Relaxed surfaces of MnFe3Si4 (Im-3m)

Miller indices refer to the conventional cell with roughly a = 5.5 Å. A slab's termination, or an adsorbate's site, needn't be the most stable one. Unless it was free, the lattice is the bulk crystal's, which may come from another functional.

A (110) slab (9 Fe, 3 Mn and 12 Si atoms), relaxed in r2SCAN with the first 8 atoms held:
24
Lattice="4.7336 0 0 -1.5779 4.4629 0 0 0 23.9424" pbc="T T F"
Si 0.789 1.116 11.005
Fe 3.156 1.116 11.005
Fe 0 3.347 11.005
Si 2.367 3.347 11.005
Mn 0 0 12.937
Si 2.367 0 12.937
Si -0.789 2.231 12.937
Fe 1.578 2.231 12.937
Si 0.803 1.136 7.106
Si 2.352 3.327 7.106
Fe 3.17 1.106 7.156
Fe -0.014 3.357 7.156
Si 2.367 0 9.047
Si -0.789 2.231 9.047
Fe 0 0 9.089
Mn 1.578 2.231 9.105
Fe 3.146 1.123 14.85
Fe 0.01 3.34 14.85
Si 0.785 1.111 14.884
Si 2.37 3.352 14.884
Fe 0 0 16.766
Si 2.367 0 16.842
Si -0.789 2.231 16.842
Mn 1.578 2.231 16.799

A (211) slab (15 Fe, 5 Mn and 20 Si atoms), relaxed in r2SCAN with the first 12 atoms held:
40
Lattice="4.7336 0 0 0 7.73 0 0 0 25.4372" pbc="T T F"
Si 0.789 0 11.603
Mn 3.156 0 11.603
Si 0.789 3.865 11.603
Fe 3.156 3.865 11.603
Fe 1.578 1.932 12.719
Si 3.945 1.932 12.719
Fe 1.578 5.797 12.719
Si 3.945 5.797 12.719
Fe 0 0 13.834
Si 2.367 0 13.834
Mn 0 3.865 13.834
Si 2.367 3.865 13.834
Si 2.263 0 7.164
Mn 4.64 0 7.229
Si 0.769 1.922 8.218
Si 0.769 5.808 8.218
Fe 3.129 1.903 8.325
Fe 3.129 5.827 8.325
Mn 1.621 3.865 9.28
Si 3.974 3.865 9.29
Fe 1.548 0 9.422
Si 3.926 0 9.405
Si 2.365 1.931 10.501
Fe 0.007 1.958 10.501
Fe 0.007 5.772 10.501
Si 2.365 5.799 10.501
Fe 3.146 1.95 14.944
Fe 3.146 5.78 14.944
Si 0.782 1.946 14.964
Si 0.782 5.784 14.964
Mn 1.571 0 15.996
Si 3.942 0 16.043
Fe 1.585 3.865 16.136
Si 3.957 3.865 16.104
Fe 4.724 1.927 17.145
Fe 4.724 5.803 17.145
Si 2.346 1.91 17.225
Si 2.346 5.82 17.225
Si 0.845 0 18.246
Fe 3.203 0 18.176

A (321) slab (21 Fe, 7 Mn and 28 Si atoms), relaxed in r2SCAN with the first 24 atoms held:
56
Lattice="4.7336 0 0 -1.5779 11.8077 0 0 0 25.2362" pbc="T T F"
Mn 0 2.53 10.792
Si 2.367 2.53 10.792
Si -0.789 8.434 10.792
Fe 1.578 8.434 10.792
Si 0.789 0.422 11.522
Fe 3.156 0.422 11.522
Fe 0 6.326 11.522
Si 2.367 6.326 11.522
Si 0.789 4.217 12.253
Fe 3.156 4.217 12.253
Mn 0 10.121 12.253
Si 2.367 10.121 12.253
Fe 1.578 2.109 12.983
Si 3.945 2.109 12.983
Si 0.789 8.012 12.983
Fe 3.156 8.012 12.983
Fe 0 0 13.714
Si 2.367 0 13.714
Si -0.789 5.904 13.714
Mn 1.578 5.904 13.714
Fe 0 3.795 14.444
Si 2.367 3.795 14.444
Si -0.789 9.699 14.444
Fe 1.578 9.699 14.444
Si 2.288 1.229 7.191
Fe -0.059 1.212 7.291
Si -0.754 10.947 7.84
Mn 1.601 10.939 7.884
Si 0.792 2.935 8.577
Fe 3.137 2.901 8.621
Si 2.367 8.825 8.562
Fe -0.002 8.867 8.635
Si 0.763 6.746 9.28
Mn 3.133 6.742 9.342
Fe 1.578 0.812 9.388
Si 3.933 0.823 9.373
Si 3.964 4.634 9.997
Fe 1.608 4.652 10.007
Si 0.782 10.522 10.059
Fe 3.14 10.54 10.083
Mn 3.158 1.69 15.135
Si 0.793 1.707 15.178
Fe -0.029 7.586 15.229
Si 2.348 7.565 15.232
Fe -0.002 11.394 15.845
Si 0.796 5.479 15.939
Fe 3.175 5.455 15.887
Si 2.377 11.411 15.867
Fe 1.563 3.374 16.611
Mn 3.163 9.282 16.633
Si 3.929 3.386 16.675
Si 0.787 9.286 16.671
Fe 0.012 1.29 17.316
Si 2.372 1.296 17.373
Fe 1.624 11.029 17.948
Si -0.73 11.022 18.036
